Relaxed structures: Si0.9375Sn0.0625/Si0.84375Ge0.15625 on Si0.75Ge0.25(110)

Each layer is strained to the substrate's lattice, and an alloy is one quasirandom cell.

A superlattice of the two layers (Ge10Si114Sn4), relaxed in r2SCAN:
128
Lattice="7.7584 0 0 0 10.972 0 0 0 30.9823" pbc="T T T"
Si 1.936 4.126 0.949
Si 0.014 5.479 0.933
Si 5.826 4.126 0.991
Si 3.869 5.464 0.975
Si 1.935 9.582 0.99
Si 5.828 9.578 0.956
Si 3.88 10.922 1.007
Si 0.003 10.96 1.006
Si 5.824 8.113 2.784
Si 0.025 1.402 2.908
Si 3.86 1.405 2.861
Si 5.812 2.729 2.9
Si 1.95 2.768 2.862
Si 0.027 6.82 2.851
Si 3.86 6.825 2.898
Si 1.942 8.227 2.926
Si 0 5.376 4.701
Si 3.768 0.156 4.828
Si 1.963 4.084 4.827
Si 5.797 4.081 4.833
Si 1.97 9.649 4.837
Sn 5.8 9.637 4.81
Si 0.12 0.106 4.866
Si 3.88 5.488 4.855
Si 0.02 1.403 6.824
Si 3.862 1.409 6.82
Si 5.822 2.749 6.799
Si 1.94 2.775 6.816
Sn 0.02 6.837 6.778
Si 3.853 6.839 6.817
Si 2.057 8.342 6.795
Si 5.695 8.241 6.904
Si 0.003 0.004 8.744
Si 3.857 5.469 8.745
Si 3.877 0.031 8.762
Si 1.955 4.094 8.758
Si 5.8 4.094 8.754
Si 0.015 5.376 8.839
Si 1.959 9.632 8.759
Si 5.8 9.627 8.764
Si 5.819 8.137 10.576
Si 0.018 1.401 10.666
Si 3.864 1.405 10.667
Si 1.958 2.748 10.666
Si 5.802 2.728 10.677
Si 0.019 6.831 10.662
Si 3.863 6.837 10.666
Si 1.945 8.234 10.678
Si 7.757 5.401 12.522
Si 0.119 0.103 12.625
Si 3.766 0.133 12.615
Si 1.955 4.1 12.606
Si 5.799 4.097 12.6
Si 3.875 5.495 12.624
Si 1.963 9.64 12.601
Sn 5.805 9.623 12.631
Si 5.82 2.734 14.539
Si 0.029 1.412 14.575
Si 3.847 1.421 14.587
Si 1.935 2.803 14.599
Sn 0.034 6.828 14.62
Si 3.836 6.837 14.593
Si 2.053 8.355 14.572
Si 5.695 8.207 14.71
Si 0.024 0.031 16.502
Si 3.849 0.076 16.545
Ge 5.789 4.085 16.534
Si 3.835 5.493 16.534
Si 1.961 9.645 16.537
Si 1.959 4.083 16.58
Ge 5.792 9.646 16.585
Si 0.031 5.384 16.693
Si 0.006 1.392 18.433
Si 1.943 8.226 18.447
Si 3.87 1.37 18.502
Si 1.952 2.73 18.496
Si 5.804 2.714 18.498
Si 3.869 6.848 18.46
Si 0.007 6.855 18.509
Si 5.814 8.185 18.477
Ge 0.028 0.005 20.387
Si 1.93 4.126 20.4
Si 5.825 4.124 20.393
Si 0.003 5.495 20.427
Si 3.874 5.477 20.394
Si 1.956 9.563 20.389
Ge 5.8 9.56 20.416
Si 3.851 10.938 20.382
Si 0.01 1.395 22.341
Ge 3.867 1.372 22.321
Si 5.838 2.743 22.304
Si 1.918 2.774 22.33
Si 3.868 6.842 22.328
Si 1.942 8.222 22.33
Si 5.816 8.172 22.348
Si 0.011 6.85 22.351
Si 0.025 0.016 24.255
Si 1.94 4.119 24.261
Ge 5.818 4.119 24.264
Si 0.029 5.494 24.27
Si 3.85 5.491 24.256
Si 1.938 9.597 24.26
Ge 5.821 9.594 24.265
Si 3.854 10.967 24.28
Si 0.012 1.394 26.167
Si 3.866 1.373 26.188
Si 5.815 2.717 26.212
Si 1.943 2.753 26.182
Si 0.014 6.846 26.188
Si 3.867 6.84 26.185
Si 1.941 8.22 26.186
Si 5.82 8.165 26.177
Ge 0.028 0.009 28.119
Si 1.937 4.11 28.113
Si 5.823 4.11 28.119
Si 0.003 5.473 28.099
Si 3.878 5.47 28.116
Si 1.962 9.572 28.116
Ge 5.796 9.571 28.094
Si 3.854 10.959 28.087
Ge 3.881 1.36 30.046
Si 1.921 2.745 30.038
Si 3.881 6.843 30.044
Si 0.001 6.854 30.01
Si 1.945 8.21 30.042
Si 5.817 8.2 30.039
Si 0 1.386 30.081
Si 5.84 2.757 30.055
